Relaxed surfaces of YRh3 (P63/mmc)

Miller indices refer to the conventional cell with roughly a = 5.2 Å, c = 17.4 Å. A slab's termination, or an adsorbate's site, needn't be the most stable one. Unless it was free, the lattice is the bulk crystal's, which may come from another functional.

A (0001) slab (36 Rh and 12 Y atoms), relaxed in r2SCAN:
48
Lattice="5.2229 0 0 0 9.0463 0 0 0 32.6688" pbc="T T F"
Rh 0 0.009 7.729
Y 2.611 1.423 8.39
Y 0 6.125 8.468
Rh 1.31 3.782 9.833
Rh 3.913 3.782 9.833
Rh 0 1.528 9.859
Rh 2.611 6.035 9.875
Rh 1.313 8.296 9.884
Rh 3.909 8.296 9.884
Rh 0 0.016 12.018
Y 2.611 1.51 11.983
Rh 0 3.075 11.964
Rh 2.611 4.505 11.974
Y 0 6.045 12.019
Rh 2.611 7.513 11.993
Rh 0 1.523 14.131
Rh 1.307 3.763 14.135
Rh 3.916 3.763 14.135
Rh 2.611 6.029 14.15
Rh 1.312 8.294 14.141
Rh 3.911 8.294 14.141
Y 2.611 1.511 15.598
Y 0 6.026 15.601
Rh 0 0.009 16.33
Rh 2.611 4.515 16.339
Y 0 3.012 17.071
Y 2.611 7.543 17.068
Rh 1.305 0.76 18.534
Rh 3.918 0.76 18.534
Rh 2.611 3 18.537
Rh 1.3 5.276 18.528
Rh 3.923 5.276 18.528
Rh 0 7.541 18.519
Y 2.611 7.525 20.65
Rh 0 0.018 20.695
Rh 2.611 1.448 20.704
Y 0 3.013 20.686
Rh 2.611 4.508 20.651
Rh 0 6.057 20.676
Rh 1.302 0.741 22.836
Rh 3.921 0.741 22.836
Rh 2.611 2.995 22.81
Rh 1.298 5.273 22.785
Rh 3.925 5.273 22.785
Rh 0 7.535 22.794
Y 2.611 7.444 24.201
Y 0 3.1 24.278
Rh 2.611 4.514 24.94

A (0001) slab (18 Rh and 6 Y atoms), relaxed in r2SCAN with the first 12 atoms held:
24
Lattice="5.2229 0 0 -2.6114 4.5232 0 0 0 31.9365" pbc="T T F"
Rh 0 0 11.992
Y 2.611 1.508 11.992
Rh 0 3.015 11.992
Rh 0 1.513 14.137
Rh -1.302 3.767 14.137
Rh 1.302 3.767 14.137
Y 2.611 1.508 15.602
Rh 0 0 16.334
Y 0 3.015 17.067
Rh 1.31 0.756 18.532
Rh 3.913 0.756 18.532
Rh 2.611 3.011 18.532
Rh 0 0 7.738
Y 2.611 1.508 8.346
Rh 0 1.516 9.859
Rh -1.299 3.765 9.859
Rh 1.299 3.765 9.859
Y 0 3.015 20.608
Rh 0 0 20.694
Rh 2.611 1.508 20.688
Rh 1.306 0.754 22.811
Rh 3.917 0.754 22.811
Rh 2.611 3.015 22.811
Y 0 3.015 24.128

A (10-10) slab (54 Rh and 18 Y atoms), relaxed in r2SCAN:
72
Lattice="5.2229 0 0 0 17.3688 0 0 0 27.3713" pbc="T T F"
Rh 2.611 10.886 7.634
Rh 2.611 15.168 7.634
Y 0 9.263 7.709
Y 0 16.79 7.709
Rh 0 4.342 8.001
Y 0 13.027 8.028
Rh 1.27 2.13 8.489
Rh 3.952 2.13 8.489
Rh 1.27 6.555 8.489
Rh 3.952 6.555 8.489
Rh 2.611 4.342 8.931
Rh 2.611 8.726 9.136
Rh 2.611 13.027 9.141
Rh 2.611 17.328 9.136
Rh 1.302 10.881 9.894
Rh 3.921 10.881 9.894
Rh 1.302 15.172 9.894
Rh 3.921 15.172 9.894
Y 0 0.769 10.701
Rh 2.611 2.243 10.655
Y 0 4.342 10.698
Rh 2.611 6.442 10.655
Y 0 7.915 10.701
Rh 0 13.027 10.758
Rh 0 10.838 12.145
Rh 0 15.215 12.145
Rh 2.611 4.342 12.209
Y 2.611 9.399 12.168
Y 2.611 13.027 12.199
Y 2.611 16.654 12.168
Rh 1.306 2.197 12.935
Rh 3.917 2.197 12.935
Rh 1.306 6.487 12.935
Rh 3.917 6.487 12.935
Rh 0 13.027 13.646
Rh 0 0 13.686
Rh 0 4.342 13.726
Rh 0 8.684 13.686
Rh 1.306 10.881 14.436
Rh 3.917 10.881 14.436
Rh 1.306 15.172 14.436
Rh 3.917 15.172 14.436
Y 2.611 0.715 15.204
Rh 0 2.154 15.226
Y 2.611 4.342 15.172
Rh 0 6.53 15.226
Y 2.611 7.97 15.204
Rh 2.611 13.027 15.163
Rh 0 4.342 16.613
Y 0 9.454 16.67
Rh 2.611 10.927 16.716
Y 0 13.027 16.674
Rh 2.611 15.126 16.716
Y 0 16.6 16.67
Rh 1.302 2.197 17.478
Rh 3.921 2.197 17.478
Rh 1.302 6.487 17.478
Rh 3.921 6.487 17.478
Rh 2.611 0.041 18.236
Rh 2.611 4.342 18.23
Rh 2.611 8.643 18.236
Rh 2.611 13.027 18.441
Rh 1.27 10.814 18.883
Rh 3.952 10.814 18.883
Rh 1.27 15.239 18.883
Rh 3.952 15.239 18.883
Y 0 4.342 19.344
Rh 0 13.027 19.371
Y 0 0.578 19.663
Rh 2.611 2.201 19.737
Rh 2.611 6.483 19.737
Y 0 8.106 19.663

A (10-11) slab (54 Rh and 18 Y atoms), relaxed in r2SCAN with the first 26 atoms held:
72
Lattice="5.2229 0 0 2.6114 17.9481 0 0 0 28.2605" pbc="T T F"
Rh 2.611 0.606 11.856
Rh 2.611 7.264 12.027
Rh 2.611 13.923 12.198
Y 5.223 2.682 12.392
Y 5.223 15.34 12.572
Rh 2.611 4.756 12.937
Rh 2.611 11.466 13.121
Y 5.223 6.176 13.302
Rh 3.921 9.2 13.313
Rh 6.524 9.2 13.313
Rh 2.611 2.302 13.851
Rh 1.31 0.038 14.038
Rh 3.913 0.038 14.038
Rh 2.611 15.668 14.216
Rh 3.921 13.351 14.394
Rh 6.524 13.351 14.394
Rh 5.223 11.086 14.581
Rh 1.31 4.188 15.119
Rh 3.913 4.188 15.119
Y 2.611 7.213 15.13
Rh 5.223 1.922 15.31
Rh 5.223 8.632 15.494
Y 5.223 15.997 15.859
Y 2.611 10.706 16.04
Rh 2.611 17.414 16.233
Rh 5.223 6.124 16.404
Rh 5.223 8.32 7.926
Rh 5.223 14.999 7.915
Y 2.611 16.453 8.269
Y 2.611 3.69 8.451
Rh 5.223 5.948 8.591
Y 2.611 7.479 8.905
Rh 3.937 10.325 8.994
Rh 6.509 10.325 8.994
Rh 5.223 12.581 9.084
Rh 5.223 3.435 9.401
Rh 1.27 1.172 9.71
Rh 3.953 1.172 9.71
Rh 5.223 16.878 9.736
Rh 2.611 12.341 9.972
Rh 3.903 14.626 10.085
Rh 6.543 14.626 10.085
Rh 1.292 5.336 10.717
Rh 3.931 5.336 10.717
Y 5.223 8.37 10.786
Rh 2.611 3.054 11.03
Rh 2.611 9.828 11.114
Y 2.611 17.152 11.512
Y 5.223 11.811 11.701
Rh 5.223 12.81 16.59
Y 2.611 1.586 16.754
Y 2.611 14.194 16.931
Rh 5.223 3.565 17.289
Rh 5.223 10.346 17.384
Y 2.611 5.025 17.662
Rh 1.321 8.055 17.7
Rh 3.902 8.055 17.7
Rh 3.912 16.759 18.354
Rh 6.534 16.759 18.354
Rh 5.223 1.104 18.469
Rh 3.879 12.197 18.723
Rh 6.567 12.197 18.723
Rh 5.223 14.468 18.692
Rh 2.611 9.882 19.07
Rh 2.611 0.852 19.387
Rh 1.31 3.152 19.421
Rh 3.913 3.152 19.421
Y 5.223 5.94 19.501
Rh 2.611 7.297 19.82
Y 5.223 9.732 19.962
Y 2.611 14.935 20.156
Rh 5.223 16.363 20.521

A (10-12) slab (54 Rh and 18 Y atoms), relaxed in r2SCAN:
72
Lattice="5.2229 0 0 0 19.5834 0 0 0 27.3349" pbc="T T F"
Rh 0 3.757 7.962
Rh 0 1.246 8.079
Rh 1.359 6.001 8.132
Rh 3.864 6.001 8.132
Y 0 17.725 8.202
Y 2.611 8.946 8.624
Rh 0 13.036 8.987
Y 2.611 3.038 9.06
Rh 0 10.552 9.323
Rh 1.337 15.259 9.39
Rh 3.886 15.259 9.39
Rh 0 7.743 9.555
Rh 2.611 17.504 9.65
Rh 1.316 0.204 10.009
Rh 3.907 0.204 10.009
Rh 0 5.126 10.155
Rh 0 2.473 10.318
Y 2.611 12.345 10.342
Y 2.611 6.317 10.692
Rh 1.316 9.344 11.214
Rh 3.907 9.344 11.214
Rh 0 14.131 11.292
Y 0 17.397 11.379
Rh 2.611 1.743 11.744
Rh 0 11.528 11.737
Rh 1.31 3.954 12.04
Rh 3.913 3.954 12.04
Y 2.611 15.46 12.008
Rh 2.611 18.709 12.009
Y 0 7.008 12.646
Y 0 1.024 12.949
Rh 2.611 10.883 12.939
Rh 2.611 8.291 13.227
Rh 1.316 13.118 13.31
Rh 3.907 13.118 13.31
Rh 2.611 5.613 13.667
Rh 0 15.405 13.667
Rh 1.316 17.691 14.025
Rh 3.907 17.691 14.025
Rh 2.611 2.934 14.108
Rh 2.611 0.343 14.396
Y 0 10.202 14.386
Y 0 4.217 14.689
Rh 1.31 7.271 15.295
Rh 3.913 7.271 15.295
Rh 2.611 12.1 15.326
Y 2.611 15.349 15.327
Rh 2.611 9.483 15.591
Rh 0 19.281 15.598
Y 0 13.412 15.956
Rh 0 16.678 16.043
Rh 1.316 1.881 16.121
Rh 3.907 1.881 16.121
Y 2.611 4.909 16.643
Rh 0 8.753 17.017
Y 2.611 18.465 16.993
Rh 0 6.099 17.18
Rh 1.316 11.022 17.326
Rh 3.907 11.022 17.326
Rh 2.611 13.305 17.685
Rh 0 3.483 17.78
Rh 1.337 15.551 17.945
Rh 3.886 15.551 17.945
Rh 0 0.674 18.012
Y 2.611 8.187 18.275
Rh 0 17.773 18.348
Y 2.611 2.279 18.71
Y 0 13.084 19.133
Rh 1.359 5.225 19.203
Rh 3.864 5.225 19.203
Rh 0 9.979 19.256
Rh 0 7.468 19.373

A (11-24) slab (90 Rh and 30 Y atoms), relaxed in r2SCAN:
120
Lattice="9.0463 0 0 0 20.268 0 0 0 26.5169" pbc="T T F"
Rh 2.951 4.309 7.905
Rh 6.095 14.443 7.905
Y 7.418 5.499 8.438
Y 1.628 15.633 8.438
Rh 6.199 1.045 8.765
Rh 5.151 3.508 8.835
Rh 0.801 3.571 8.841
Rh 8.498 8.645 8.788
Rh 2.847 11.179 8.765
Rh 3.896 13.642 8.835
Rh 8.246 13.705 8.841
Rh 0.548 18.779 8.788
Rh 4.558 6.069 8.879
Rh 4.488 16.203 8.879
Rh 8.931 0.999 9.002
Y 3.083 1.077 8.987
Rh 3.792 8.848 8.95
Rh 0.115 11.133 9.002
Y 5.964 11.211 8.987
Rh 5.254 18.982 8.95
Y 1.63 6.824 9.098
Y 7.416 16.958 9.098
Rh 6.13 8.008 9.757
Rh 2.917 18.142 9.757
Rh 7.484 2.998 9.853
Rh 1.562 13.132 9.853
Y 3.014 4.171 10.697
Y 6.032 14.305 10.697
Rh 0.01 4.864 10.946
Rh 7.605 9.93 10.864
Rh 9.037 14.998 10.946
Rh 1.442 20.064 10.864
Rh 5.243 2.09 10.971
Rh 3.893 7.318 11.044
Rh 8.343 7.391 11.022
Y 1.634 9.823 11.045
Rh 3.803 12.224 10.971
Rh 0.703 17.525 11.022
Rh 5.153 17.452 11.044
Y 7.412 19.956 11.045
Rh 0.702 2.298 11.091
Rh 8.344 12.432 11.091
Rh 4.712 9.774 11.171
Rh 4.334 19.908 11.171
Y 6.074 5.378 11.396
Y 2.973 15.512 11.396
Rh 1.59 6.644 12.071
Rh 7.456 16.778 12.071
Rh 2.941 1.566 12.167
Rh 6.106 11.7 12.167
Y 7.535 2.755 12.874
Y 1.511 12.889 12.874
Rh 0.701 0.796 13.246
Rh 3.821 5.965 13.24
Rh 8.345 10.93 13.246
Rh 5.225 16.099 13.24
Rh 5.225 0.844 13.277
Rh 4.523 3.404 13.258
Rh 8.345 6.013 13.271
Rh 0.154 8.471 13.258
Rh 3.088 8.471 13.258
Y 6.238 8.471 13.258
Rh 3.821 10.978 13.277
Rh 4.523 13.538 13.258
Rh 0.701 16.147 13.271
Y 2.808 18.605 13.258
Rh 5.959 18.605 13.258
Rh 8.893 18.605 13.258
Y 1.511 4.054 13.643
Y 7.535 14.188 13.643
Rh 7.456 0.165 14.446
Rh 6.106 5.243 14.35
Rh 1.59 10.299 14.446
Rh 2.941 15.377 14.35
Y 2.973 1.431 15.121
Y 6.074 11.565 15.121
Rh 4.712 7.169 15.346
Rh 4.334 17.303 15.346
Rh 8.344 4.511 15.426
Rh 0.702 14.645 15.426
Rh 3.803 4.719 15.546
Y 1.634 7.12 15.472
Rh 3.893 9.625 15.473
Rh 8.343 9.552 15.495
Rh 5.243 14.853 15.546
Y 7.412 17.254 15.472
Rh 0.703 19.686 15.495
Rh 5.153 19.759 15.473
Rh 9.037 1.945 15.571
Rh 0.01 12.079 15.571
Rh 7.605 7.012 15.653
Rh 1.442 17.146 15.653
Y 6.032 2.638 15.82
Y 3.014 12.772 15.82
Rh 1.562 3.811 16.664
Rh 7.484 13.945 16.664
Rh 6.13 8.935 16.76
Rh 2.917 19.069 16.76
Y 1.63 10.119 17.419
Y 7.416 20.253 17.419
Y 5.964 5.731 17.53
Rh 0.115 5.81 17.514
Y 3.083 15.865 17.53
Rh 8.931 15.944 17.514
Rh 4.488 0.74 17.638
Rh 3.792 8.095 17.567
Rh 4.558 10.874 17.638
Rh 5.254 18.229 17.567
Rh 8.246 3.238 17.676
Rh 3.896 3.301 17.682
Rh 8.498 8.298 17.729
Rh 0.801 13.372 17.676
Rh 5.151 13.435 17.682
Rh 0.548 18.432 17.729
Rh 2.847 5.764 17.752
Rh 6.199 15.898 17.752
Y 1.628 1.31 18.079
Y 7.418 11.444 18.079
Rh 6.095 2.5 18.612
Rh 2.951 12.634 18.612

A (20-21) slab (90 Rh and 30 Y atoms), relaxed in r2SCAN with the first 48 atoms held:
120
Lattice="5.2229 0 0 2.6114 35.0308 0 0 0 27.7269" pbc="T T F"
Y 5.223 17.171 11.762
Rh 1.31 1.109 11.948
Rh 3.913 1.109 11.948
Rh 2.611 29.557 11.854
Rh 2.611 18.623 11.955
Y 2.611 8.364 12.135
Y 5.223 20.751 12.228
Rh 5.223 9.818 12.32
Rh 3.921 27.333 12.327
Rh 6.524 27.333 12.327
Rh 2.611 33.863 12.415
Rh 1.31 5.362 12.502
Rh 3.913 5.362 12.502
Rh 2.611 22.876 12.509
Y 2.611 11.944 12.601
Y 5.223 24.33 12.694
Rh 5.223 14.071 12.874
Rh 3.921 31.586 12.881
Rh 6.524 31.586 12.881
Rh 5.223 3.138 12.975
Y 2.611 15.524 13.068
Rh 5.223 29.362 13.349
Rh 5.223 7.444 13.536
Rh 2.611 20.556 13.723
Y 5.223 34.394 14.004
Rh 5.223 11.749 14.097
Rh 5.223 0.816 14.198
Rh 3.913 18.332 14.191
Rh 6.533 18.332 14.191
Y 2.611 25.588 14.378
Y 2.611 2.943 14.47
Rh 1.31 9.525 14.57
Rh 3.913 9.525 14.57
Rh 5.223 27.042 14.562
Rh 5.223 16.055 14.657
Rh 3.913 22.585 14.745
Rh 6.533 22.585 14.745
Rh 5.223 5.069 14.752
Y 2.611 29.168 14.844
Y 2.611 6.523 14.936
Rh 1.31 13.778 15.123
Rh 3.913 13.778 15.123
Rh 5.223 31.295 15.116
Rh 5.223 20.361 15.218
Y 2.611 32.747 15.31
Rh 2.611 11.555 15.592
Rh 5.223 24.667 15.778
Rh 5.223 2.748 15.965
Y 5.223 8.81 7.682
Rh 2.611 10.414 7.799
Rh 1.255 5.931 8.159
Rh 3.968 5.931 8.159
Rh 2.611 14.624 8.375
Y 5.223 12.481 8.48
Y 5.223 16.244 8.636
Rh 2.611 3.702 8.746
Rh 2.611 8.039 9.009
Y 5.223 0.037 9.629
Rh 2.611 12.318 9.595
Rh 5.223 21.099 9.562
Rh 2.611 1.34 9.684
Rh 3.954 18.835 9.786
Rh 6.492 18.835 9.786
Y 5.223 26.013 9.907
Rh 1.301 10.086 10.046
Rh 3.922 10.086 10.046
Y 5.223 3.72 10.064
Rh 2.611 16.589 10.107
Rh 2.611 27.639 10.064
Rh 2.611 5.764 10.333
Rh 3.947 23.219 10.351
Rh 6.499 23.219 10.351
Y 5.223 7.149 10.494
Rh 2.611 20.965 10.531
Rh 1.301 14.361 10.624
Rh 3.922 14.361 10.624
Rh 2.611 31.984 10.582
Y 5.223 29.635 10.7
Y 5.223 33.324 10.899
Rh 5.223 12.12 11.17
Rh 2.611 25.313 11.226
Rh 2.611 3.306 11.402
Y 2.611 16.525 16.237
Rh 1.302 0.51 16.447
Rh 3.921 0.51 16.447
Rh 5.223 18.004 16.4
Y 5.223 7.832 16.592
Rh 5.223 28.955 16.551
Y 2.611 20.007 16.666
Rh 3.884 26.704 16.716
Rh 6.562 26.704 16.716
Rh 2.611 9.255 16.832
Rh 1.3 4.789 17.005
Rh 3.923 4.789 17.005
Rh 5.223 22.244 16.987
Rh 5.223 33.321 16.989
Y 5.223 11.465 17.091
Y 2.611 23.823 17.136
Rh 3.886 31.086 17.291
Rh 6.56 31.086 17.291
Rh 2.611 13.43 17.367
Rh 2.611 2.555 17.459
Rh 2.611 28.837 17.51
Y 5.223 15.083 17.793
Rh 2.611 6.814 18.055
Rh 5.223 19.974 18.064
Y 2.611 33.682 18.446
Rh 1.35 17.797 18.546
Rh 3.873 17.797 18.546
Y 5.223 2.42 18.63
Rh 2.611 0.261 18.704
Rh 2.611 11.121 18.775
Rh 1.269 8.881 18.966
Rh 3.954 8.881 18.966
Rh 2.611 15.515 18.971
Rh 2.611 4.471 19.243
Y 5.223 6.111 19.395
Rh 1.312 13.233 19.541
Rh 3.911 13.233 19.541
Rh 5.223 10.994 19.743

A (20-23) slab (90 Rh and 30 Y atoms), relaxed in r2SCAN with the first 47 atoms held:
120
Lattice="5.2229 0 0 2.6114 37.2939 0 0 0 26.1839" pbc="T T F"
Rh 1.31 18.5 11.081
Rh 3.913 18.5 11.081
Y 5.223 24.683 11.07
Rh 5.223 37.145 11.087
Rh 2.611 20.771 11.161
Rh 2.611 9.041 11.429
Rh 3.921 27.685 11.436
Rh 6.524 27.685 11.436
Y 5.223 33.869 11.421
Rh 2.611 29.958 11.512
Y 5.223 1.85 11.863
Rh 2.611 6.443 12.039
Y 5.223 11.037 12.214
Rh 2.611 3.846 12.648
Rh 5.223 20.223 12.565
Rh 3.913 22.496 12.641
Rh 6.533 22.496 12.641
Y 2.611 16.312 12.656
Rh 5.223 29.409 12.916
Rh 2.611 13.036 12.99
Y 2.611 25.498 13.007
Rh 3.921 31.68 12.997
Rh 6.524 31.68 12.997
Rh 2.611 34.002 13.092
Y 5.223 5.213 13.177
Rh 5.223 17.675 13.194
Rh 3.921 36.325 13.187
Rh 6.524 36.325 13.187
Rh 2.611 1.302 13.268
Rh 1.302 8.215 13.543
Rh 3.921 8.215 13.543
Y 5.223 14.399 13.528
Rh 5.223 26.865 13.536
Rh 2.611 10.488 13.619
Y 2.611 19.674 13.97
Rh 5.223 24.267 14.145
Y 2.611 28.861 14.321
Rh 5.223 0.753 14.672
Rh 1.31 3.026 14.748
Rh 3.913 3.026 14.748
Rh 5.223 21.67 14.754
Y 5.223 34.136 14.763
Rh 5.223 9.939 15.023
Y 2.611 6.028 15.114
Rh 1.302 12.21 15.103
Rh 3.921 12.21 15.103
Rh 5.223 30.86 15.097
Rh 5.223 7.961 8.017
Y 2.611 3.324 8.055
Rh 5.223 5.536 8.465
Rh 3.969 24.105 8.545
Rh 6.477 24.105 8.545
Y 5.223 17.949 8.606
Rh 2.611 21.781 8.584
Rh 5.223 14.889 8.783
Y 5.223 27.084 8.824
Rh 2.611 31.057 8.775
Y 2.611 7.023 8.936
Rh 3.961 33.283 8.907
Rh 6.485 33.283 8.907
Rh 1.297 0.705 9.039
Rh 3.926 0.705 9.039
Rh 5.223 2.963 8.99
Rh 2.611 19.286 8.974
Rh 5.223 35.646 8.975
Y 2.611 15.85 9.312
Rh 2.611 28.606 9.345
Rh 1.291 9.771 9.354
Rh 3.932 9.771 9.354
Rh 5.223 12.021 9.748
Y 5.223 21.452 9.876
Rh 2.611 25.927 9.88
Y 5.223 30.653 10.166
Y 2.611 35.685 10.297
Rh 1.29 4.696 10.52
Rh 3.933 4.696 10.52
Rh 2.611 2.4 10.551
Rh 2.611 11.653 10.567
Rh 2.611 23.366 10.603
Y 5.223 7.679 10.921
Rh 1.303 13.925 10.928
Rh 3.919 13.925 10.928
Rh 2.611 32.495 10.919
Rh 5.223 16.194 11.034
Rh 2.611 14.536 15.154
Rh 1.314 16.838 15.264
Rh 3.909 16.838 15.264
Y 2.611 23.035 15.266
Rh 2.611 35.51 15.266
Rh 5.223 7.341 15.576
Rh 5.223 28.304 15.616
Rh 5.223 19.124 15.656
Rh 3.9 26.013 15.656
Rh 6.546 26.013 15.656
Y 2.611 32.305 15.903
Y 2.611 0.055 16.018
Rh 5.223 4.783 16.302
Y 2.611 9.262 16.311
Rh 2.611 18.727 16.468
Rh 5.223 2.096 16.839
Rh 3.904 21.031 16.846
Rh 6.542 21.031 16.846
Y 5.223 14.902 16.862
Rh 3.907 29.952 17.133
Rh 6.539 29.952 17.133
Rh 5.223 11.426 17.209
Y 5.223 23.712 17.235
Rh 2.611 27.648 17.235
Rh 5.223 32.328 17.225
Rh 3.961 34.7 17.27
Rh 6.485 34.7 17.27
Y 2.611 3.624 17.357
Rh 2.611 15.847 17.403
Rh 2.611 36.933 17.414
Rh 1.356 6.606 17.638
Rh 3.866 6.606 17.638
Rh 5.223 8.931 17.594
Y 2.611 12.782 17.568
Rh 2.611 25.011 17.687
Y 5.223 27.389 18.118

A (10-13) slab (54 Rh and 18 Y atoms), relaxed in r2SCAN with the first 29 atoms held:
72
Lattice="5.2229 0 0 2.6114 22.041 0 0 0 25.859" pbc="T T F"
Rh 3.913 15.884 11.08
Rh 6.533 15.884 11.08
Rh 2.611 7.481 11.214
Rh 2.611 10.102 11.343
Y 2.611 2.779 11.368
Rh 2.611 18.037 11.808
Rh 2.611 20.652 11.944
Y 2.611 13.336 11.962
Rh 5.223 1.274 12.105
Y 5.223 11.253 12.249
Rh 5.223 3.937 12.267
Rh 5.223 6.552 12.402
Y 5.223 21.81 12.843
Rh 5.223 14.488 12.868
Rh 5.223 17.109 12.997
Rh 1.302 8.705 13.131
Rh 3.921 8.705 13.131
Y 2.611 5.624 13.591
Rh 3.913 19.264 13.721
Rh 6.533 19.264 13.721
Rh 2.611 10.902 13.888
Rh 1.31 2.54 14.054
Rh 3.913 2.54 14.054
Y 2.611 16.181 14.185
Rh 3.921 13.1 14.645
Rh 6.524 13.1 14.645
Rh 5.223 4.696 14.779
Rh 5.223 7.317 14.907
Y 2.611 22.036 14.933
Rh 5.223 13.142 7.831
Y 5.223 5.771 7.951
Rh 5.223 9.891 8.085
Rh 2.611 4.132 8.53
Y 2.611 13.853 8.642
Y 5.223 16.114 8.552
Rh 2.611 1.647 8.651
Rh 2.611 6.885 8.716
Rh 2.611 9.427 8.717
Rh 5.223 20.36 8.66
Y 5.223 2.477 9.285
Rh 2.611 17.303 9.274
Rh 2.611 19.879 9.426
Rh 3.927 11.501 9.6
Rh 6.519 11.501 9.6
Rh 3.92 22.022 10.153
Rh 6.526 22.022 10.153
Y 5.223 8.442 10.26
Rh 5.223 13.688 10.349
Rh 1.297 5.354 10.449
Rh 3.926 5.354 10.449
Y 5.223 18.944 10.831
Rh 5.223 15.23 15.379
Y 5.223 10.485 15.459
Rh 5.223 17.881 15.515
Rh 5.223 20.566 15.633
Rh 2.611 1.231 15.876
Rh 2.611 3.808 15.96
Y 2.611 8.427 16.037
Rh 2.611 11.772 16.43
Rh 2.611 14.402 16.486
Y 2.611 19.064 16.529
Rh 1.295 5.908 16.655
Rh 3.928 5.908 16.655
Y 5.223 2.805 16.875
Rh 3.914 16.459 17.226
Rh 6.532 16.459 17.226
Rh 5.223 8.185 17.328
Y 5.223 13.267 17.45
Rh 3.882 21.808 17.463
Rh 6.564 21.808 17.463
Rh 1.319 10.307 18.004
Rh 3.903 10.307 18.004

A (11-20) slab (72 Rh and 24 Y atoms), relaxed in r2SCAN:
96
Lattice="9.0463 0 0 0 17.3688 0 0 0 25.7541" pbc="T T F"
Rh 5.24 2.155 7.828
Rh 5.24 6.529 7.828
Rh 3.806 10.839 7.828
Rh 3.806 15.214 7.828
Rh 4.324 4.342 8.92
Rh 4.722 13.027 8.92
Y 7.344 0.715 8.978
Y 7.344 7.969 8.978
Y 1.702 9.399 8.978
Y 1.702 16.654 8.978
Rh 4.523 0 9.145
Rh 2.939 2.126 9.093
Y 7.203 4.342 9.132
Rh 2.939 6.558 9.093
Rh 4.523 8.684 9.145
Rh 6.108 10.81 9.093
Y 1.843 13.027 9.132
Rh 6.108 15.243 9.093
Rh 1.554 4.342 9.223
Rh 7.492 13.027 9.223
Rh 0.631 2.105 10.084
Rh 0.631 6.579 10.084
Rh 8.415 10.789 10.084
Rh 8.415 15.264 10.084
Rh 5.15 2.305 10.387
Rh 5.15 6.38 10.387
Rh 3.896 10.989 10.387
Rh 3.896 15.064 10.387
Rh 8.934 4.342 11.284
Rh 0.113 13.027 11.284
Rh 0 0 11.518
Rh 7.459 2.135 11.523
Rh 7.459 6.549 11.523
Rh 0 8.684 11.518
Rh 1.587 10.819 11.523
Rh 1.587 15.234 11.523
Y 3.014 0.755 11.637
Y 3.012 4.342 11.565
Y 3.014 7.93 11.637
Y 6.032 9.439 11.637
Y 6.035 13.027 11.565
Y 6.032 16.614 11.637
Rh 6.084 4.342 11.712
Rh 2.962 13.027 11.712
Rh 0.716 2.255 12.735
Rh 0.716 6.429 12.735
Rh 8.33 10.94 12.735
Rh 8.33 15.114 12.735
Rh 5.24 2.255 13.019
Rh 5.24 6.429 13.019
Rh 3.807 10.94 13.019
Rh 3.807 15.114 13.019
Rh 1.561 4.342 14.042
Rh 7.485 13.027 14.042
Y 7.537 0.755 14.117
Y 7.537 7.93 14.117
Y 1.509 9.439 14.117
Y 1.509 16.614 14.117
Rh 4.523 0 14.236
Rh 2.936 2.135 14.231
Y 7.535 4.342 14.189
Rh 2.936 6.549 14.231
Rh 4.523 8.684 14.236
Rh 6.111 10.819 14.231
Y 1.512 13.027 14.189
Rh 6.111 15.234 14.231
Rh 4.41 4.342 14.47
Rh 4.636 13.027 14.47
Rh 0.627 2.305 15.367
Rh 0.627 6.38 15.367
Rh 8.419 10.989 15.367
Rh 8.419 15.064 15.367
Rh 5.154 2.105 15.67
Rh 5.154 6.579 15.67
Rh 3.892 10.789 15.67
Rh 3.892 15.264 15.67
Rh 6.077 4.342 16.531
Rh 2.969 13.027 16.531
Rh 0 0 16.61
Y 2.68 4.342 16.622
Rh 0 8.684 16.61
Y 6.366 13.027 16.622
Rh 7.462 2.126 16.662
Rh 7.462 6.558 16.662
Rh 1.584 10.81 16.662
Rh 1.584 15.243 16.662
Y 2.821 0.715 16.776
Rh 8.848 4.342 16.834
Y 2.821 7.969 16.776
Y 6.225 9.399 16.776
Rh 0.199 13.027 16.834
Y 6.225 16.654 16.776
Rh 0.717 2.155 17.926
Rh 0.717 6.529 17.926
Rh 8.329 10.839 17.926
Rh 8.329 15.214 17.926
